Relaxed surfaces of ThSc7N8 (Fm-3m)

Miller indices refer to the conventional cell with roughly a = 9.2 Å. A slab's termination, or an adsorbate's site, needn't be the most stable one. Unless it was free, the lattice is the bulk crystal's, which may come from another functional.

A (100) slab with N4Sc3Th beyond the crystal's formula (N20Sc17Th3), relaxed in r2SCAN:
40
Lattice="6.5248 0 0 0 6.5248 0 0 0 24.8475" pbc="T T F"
Th 0 0 7.56
N 1.658 1.658 7.912
N 4.867 1.658 7.912
N 1.658 4.867 7.912
N 4.867 4.867 7.912
Sc 3.262 0 8.049
Sc 0 3.262 8.049
Sc 3.262 3.262 7.97
N 0 0 10.042
N 3.262 3.262 10.049
N 3.262 0 10.134
Sc 1.6 1.6 10.139
Sc 4.925 1.6 10.139
N 0 3.262 10.134
Sc 1.6 4.925 10.139
Sc 4.925 4.925 10.139
Sc 0 0 12.424
Sc 3.262 0 12.424
N 1.566 1.566 12.424
N 4.959 1.566 12.424
Sc 0 3.262 12.424
Th 3.262 3.262 12.424
N 1.566 4.959 12.424
N 4.959 4.959 12.424
N 3.262 0 14.714
Sc 1.6 1.6 14.709
Sc 4.925 1.6 14.709
N 0 3.262 14.714
Sc 1.6 4.925 14.709
Sc 4.925 4.925 14.709
N 0 0 14.805
N 3.262 3.262 14.798
Sc 3.262 0 16.799
Sc 0 3.262 16.799
N 1.658 1.658 16.936
N 4.867 1.658 16.936
Sc 3.262 3.262 16.877
N 1.658 4.867 16.936
N 4.867 4.867 16.936
Th 0 0 17.288

A (100) slab with N6Sc6Th2 beyond the crystal's formula (N38Sc34Th6), relaxed in r2SCAN:
78
Lattice="9.2275 0 0 0 9.2275 0 0 0 24.8475" pbc="T T F"
Th 4.614 4.664 7.585
Th 0 9.198 7.561
N 2.349 0.002 7.9
N 6.878 0.002 7.9
N 0 2.354 7.92
N 2.279 4.616 7.899
N 6.949 4.616 7.899
N 0 6.873 7.916
N 4.614 6.954 7.909
Sc 4.614 9.126 7.943
Sc 2.188 2.337 8.03
Sc 7.04 2.337 8.03
Sc 0 4.649 7.979
Sc 2.287 6.914 8.059
Sc 6.94 6.914 8.059
N 0 0.001 10.039
N 4.614 0.016 10.024
N 0 4.619 10.049
N 4.614 4.606 10.034
Sc 2.272 0.009 10.127
Sc 6.956 0.009 10.127
N 2.306 2.312 10.118
N 6.922 2.312 10.118
Sc 2.351 4.61 10.149
Sc 6.877 4.61 10.149
N 2.309 6.921 10.138
N 6.918 6.921 10.138
Sc 0 2.259 10.165
Sc 4.614 2.355 10.206
Sc 4.614 6.871 10.16
Sc 0 6.97 10.154
Sc 0 0 12.424
N 2.22 0 12.424
Th 4.614 0 12.424
N 7.008 0 12.424
N 0 2.212 12.427
Sc 2.3 2.302 12.428
Sc 6.927 2.302 12.428
N 4.614 2.399 12.411
Th 0 4.614 12.424
N 2.401 4.614 12.424
Sc 4.614 4.614 12.424
N 6.827 4.614 12.424
N 4.614 6.828 12.437
Sc 2.3 6.925 12.42
Sc 6.927 6.925 12.42
N 0 7.016 12.421
Sc 4.614 6.872 14.642
Sc 0 2.257 14.693
N 2.309 2.306 14.71
N 6.918 2.306 14.71
Sc 4.614 2.356 14.688
Sc 2.351 4.617 14.698
Sc 6.877 4.617 14.698
N 2.306 6.916 14.729
N 6.922 6.916 14.729
Sc 0 6.969 14.683
Sc 2.272 9.219 14.721
Sc 6.956 9.219 14.721
N 0 4.609 14.798
N 4.614 4.622 14.814
N 0 9.226 14.809
N 4.614 9.212 14.823
Sc 2.287 2.314 16.789
Sc 6.94 2.314 16.789
Sc 2.188 6.89 16.818
Sc 7.04 6.89 16.818
Sc 4.614 0.101 16.904
N 4.614 2.273 16.939
N 0 2.355 16.932
Sc 0 4.579 16.869
N 2.279 4.612 16.948
N 6.949 4.612 16.948
N 0 6.874 16.927
N 2.349 9.225 16.947
N 6.878 9.225 16.947
Th 0 0.03 17.286
Th 4.614 4.564 17.262
